Relaxed structures from a DFT study of the aqueous cleavage of the Ga-P bond of Ga(OH)2(H2O)-PH2 (a cluster model of GaP) by HF; 4 further explicit waters

They can include metastable forms and fragments. Learned potentials proposed many of the starting structures.

The reactants' complex (1 F, 1 Ga, 15 H, 7 O and 1 P atoms, singlet), relaxed in B3LYP-D4 in a continuum of water:
25
pbc="F F F"
O -1.301 0.728 -0.179
Ga -0.551 0.208 1.567
O 0.317 1.778 2.042
O 0.969 -0.841 0.927
P -2.045 -1.073 2.793
F -1.334 -1.102 -1.809
O -0.095 -2.868 -0.352
O 0.888 -0.596 -3.108
O 2.182 0.488 -0.952
O 0.585 2.725 -0.468
H -1.328 -0.036 -0.889
H -0.147 2.252 2.747
H 0.633 -1.686 0.484
H 1.494 -0.337 0.211
H -1.232 -1.056 3.96
H -2.819 0.054 3.186
H -0.773 1.475 -0.549
H -0.649 -2.277 -0.934
H -0.725 -3.342 0.212
H 0.027 -0.827 -2.669
H 1.253 -1.439 -3.416
H 1.785 0.089 -1.768
H 1.748 1.366 -0.876
H 0.564 3.67 -0.68
H 0.554 2.647 0.52

The products' complex (1 F, 1 Ga, 15 H, 7 O and 1 P atoms, singlet), relaxed in B3LYP-D4 in a continuum of water:
25
pbc="F F F"
O -0.975 -2.115 1.168
Ga -1.358 -0.883 -0.142
O -0.916 0.81 0.633
O -0.648 -1.133 -1.822
P 2.751 -0.226 -0.427
F -3.151 -0.698 -0.419
O -0.571 1.129 -3.278
O 0.998 0.913 2.374
O 1.04 -1.726 2.903
O -0.634 2.713 -1.099
H -0.98 -3.02 0.821
H -0.808 1.579 -0.025
H -0.628 0.264 -2.787
H 0.275 -1.425 -1.77
H 1.81 0.764 -0.808
H 2.785 -0.846 -1.706
H -1.405 3.301 -1.117
H -1.355 1.152 -3.848
H 1.777 -1.112 0.1
H 0.726 1.418 3.156
H 1.072 -0.032 2.677
H 0.719 -1.974 3.782
H 0.287 -1.923 2.282
H -0.654 2.217 -1.962
H -0.158 0.854 1.312

An intermediate (1 F, 1 Ga, 15 H, 7 O and 1 P atoms, singlet), relaxed in B3LYP-D4 in a continuum of water:
25
pbc="F F F"
O 0.797 1.427 0.149
Ga 1.235 -0.319 0.668
O -0.172 -1.332 -0.219
O -1.816 2.111 0.207
P 3.4 -1.091 0.317
F 0.631 -0.481 2.416
O 0.808 1.511 -2.568
O 0.073 -1.086 -2.815
O -1.894 -1.046 3.158
O -2.517 -0.519 0.52
H 1.414 2.085 0.505
H -0.096 -1.296 -1.227
H -0.84 1.923 0.229
H -1.987 2.658 0.988
H 3.243 -1.082 -1.097
H 3.036 -2.458 0.457
H -1.117 -1.037 0.033
H 0.849 1.537 -1.576
H 1.71 1.709 -2.864
H 0.397 -0.146 -2.831
H 0.808 -1.618 -3.157
H -2.184 -0.392 3.811
H -0.952 -0.824 2.973
H -2.383 0.458 0.431
H -2.443 -0.692 1.489

An intermediate (1 F, 1 Ga, 15 H, 7 O and 1 P atoms, singlet), relaxed in B3LYP-D4 in a continuum of water:
25
pbc="F F F"
O -0.018 -2.335 1.274
Ga -0.033 -1.194 -0.183
O 1.694 -0.278 0.282
O -1.049 0.382 -0.199
P -2.142 -2.696 -0.989
F 0.652 -1.687 -1.82
O -0.103 2.349 -1.788
O 1.553 0.876 2.666
O -1 1.644 2.193
O 2.46 1.532 -1.5
H 0.751 -2.166 1.839
H 1.695 0.178 1.176
H -0.481 2.224 -2.672
H -1.976 0.231 -0.437
H -1.825 -4.048 -1.242
H -3.284 -2.884 -0.181
H 2.783 1.118 -2.315
H -0.495 1.622 -1.232
H -2.787 -2.392 -2.207
H 2.114 1.66 2.764
H 0.625 1.222 2.595
H -1.073 1.176 1.317
H -1.636 1.198 2.772
H 1.557 1.883 -1.721
H 2.019 0.389 -0.393

An intermediate (1 F, 1 Ga, 15 H, 7 O and 1 P atoms, singlet), relaxed in B3LYP-D4 in a continuum of water:
25
pbc="F F F"
O 2.181 0.315 0.945
Ga 0.795 -0.677 0.258
O -0.614 -0.636 1.431
O 0.31 -0.078 -1.484
P 1.415 -2.968 -0.193
F -1.739 -0.981 -2.261
O -1.247 1.878 2.184
O 0.294 2.574 -1.568
O 1.079 2.849 1.014
O -2.701 -1.83 0.02
H 2.985 0.257 0.405
H -1.403 -1.061 1.018
H -0.651 -0.484 -1.864
H 0.302 0.924 -1.568
H 0.412 -3.709 -0.839
H 2.542 -3.139 -1.014
H 0.607 2.772 -0.643
H -1.065 0.94 1.901
H -2.03 2.146 1.68
H 0.97 2.947 -2.154
H -2.404 -1.514 -0.877
H 1.584 2 1.032
H 0.233 2.615 1.466
H 1.711 -3.726 0.951
H -3.565 -1.416 0.162
